Relaxed structures: Fm-3m ScS(100) on Pm-3n Nb3Pt(100)

2 cells of ScS(100) on 1 of Nb3Pt(100), with [010] along [010]; the film is strained by −0.9% and −0.9% in the plane and +0.4% along its normal. The learned potential PET-MAD placed the film on the substrate, for up to three pairs of terminations. DFT then relaxed up to 6 Å on each side of the interface, with the rest of the substrate held and the rest of the film rigid, and the same atoms of each slab alone.

The interface (15 Nb, 5 Pt, 10 S and 10 Sc atoms), relaxed in r2SCAN+rVV10:
40
Lattice="5.1591 0 0 0 5.1591 0 0 0 38.4" pbc="T T F"
Nb 5.145 2.563 7.164
Pt 5.155 5.148 8.263
Nb 2.571 1.307 8.372
Nb 2.576 3.851 8.366
Nb 0.001 2.571 9.591
Nb 1.292 5.154 10.828
Nb 3.872 5.157 10.833
Pt 2.583 2.578 10.886
Nb 0.005 2.58 12.18
Pt 0 0 13.429
Nb 2.58 1.29 13.429
Nb 2.58 3.869 13.429
Nb 0.003 2.579 14.772
Nb 1.319 5.158 15.943
Pt 2.602 2.579 15.997
Nb 3.882 5.158 16.034
Nb 0.064 2.578 17.372
Pt 0.052 5.158 18.382
Nb 2.591 1.295 18.559
Nb 2.591 3.86 18.56
S 3.568 2.577 20.676
S 1.386 5.156 20.679
Sc 0.962 2.576 20.78
Sc 3.942 5.157 20.949
Sc 3.721 2.576 23.288
Sc 1.218 5.156 23.268
S 1.152 2.576 23.387
S 3.787 5.156 23.448
Sc 1.171 2.577 25.985
S 3.751 2.577 25.985
S 1.171 5.156 25.985
Sc 3.751 5.156 25.985
S 1.169 2.571 28.531
S 3.748 5.15 28.531
Sc 3.75 2.571 28.618
Sc 1.17 5.151 28.618
Sc 1.168 2.573 30.995
Sc 3.748 5.153 30.995
S 3.748 2.572 31.315
S 1.168 5.152 31.315

The strained slab of Fm-3m ScS(100) alone (10 S and 10 Sc atoms), relaxed in r2SCAN+rVV10:
20
Lattice="5.1591 0 0 0 5.1591 0 0 0 24" pbc="T T F"
S 3.792 2.577 6.618
S 1.212 5.156 6.618
Sc 1.212 2.577 6.978
Sc 3.792 5.156 6.978
Sc 3.792 2.577 9.318
Sc 1.213 5.156 9.318
S 1.213 2.577 9.457
S 3.792 5.156 9.457
S 1.214 0.001 12.004
Sc 3.793 0.001 12.004
Sc 1.214 2.58 12.004
S 3.793 2.58 12.004
S 1.211 2.575 14.55
Sc 3.792 2.575 14.638
Sc 1.212 5.154 14.638
S 3.791 5.154 14.55
Sc 1.21 2.577 17.014
Sc 3.79 5.157 17.014
S 3.79 2.576 17.334
S 1.21 5.156 17.334

The interface (15 Nb, 5 Pt, 10 S and 10 Sc atoms), relaxed in r2SCAN+rVV10:
40
Lattice="5.1591 0 0 0 5.1591 0 0 0 38.4" pbc="T T F"
Nb 1.264 0.015 7.259
Nb 3.894 0.017 7.26
Pt 2.569 2.593 7.311
Nb 5.152 2.59 8.261
Pt 5.157 0.004 9.742
Nb 2.575 1.294 9.738
Nb 2.574 3.88 9.737
Nb 5.155 2.582 10.922
Nb 1.29 0 12.269
Nb 3.869 0 12.269
Pt 2.58 2.58 12.269
Nb 0 2.579 13.5
Pt 0 0.001 14.852
Nb 2.579 1.288 14.874
Nb 2.58 3.871 14.873
Nb 0 2.581 16.003
Pt 2.579 2.581 17.417
Nb 1.264 0.001 17.472
Nb 3.894 0.001 17.472
Nb 5.158 2.58 18.518
Sc 2.578 2.581 20.279
Sc 5.158 0.001 20.523
S 2.578 0.001 20.759
S 5.157 2.58 20.922
Sc 2.578 0.001 23.33
S 5.157 0.001 23.324
S 2.578 2.581 23.322
Sc 5.157 2.581 23.404
S 2.577 0.001 25.976
Sc 5.157 0.001 25.976
Sc 2.577 2.581 25.976
S 5.157 2.581 25.976
S 2.575 2.575 28.522
S 5.154 5.154 28.522
Sc 5.156 2.575 28.61
Sc 2.576 5.155 28.61
Sc 2.574 2.577 30.986
Sc 5.154 5.157 30.986
S 5.154 2.577 31.307
S 2.574 5.156 31.307
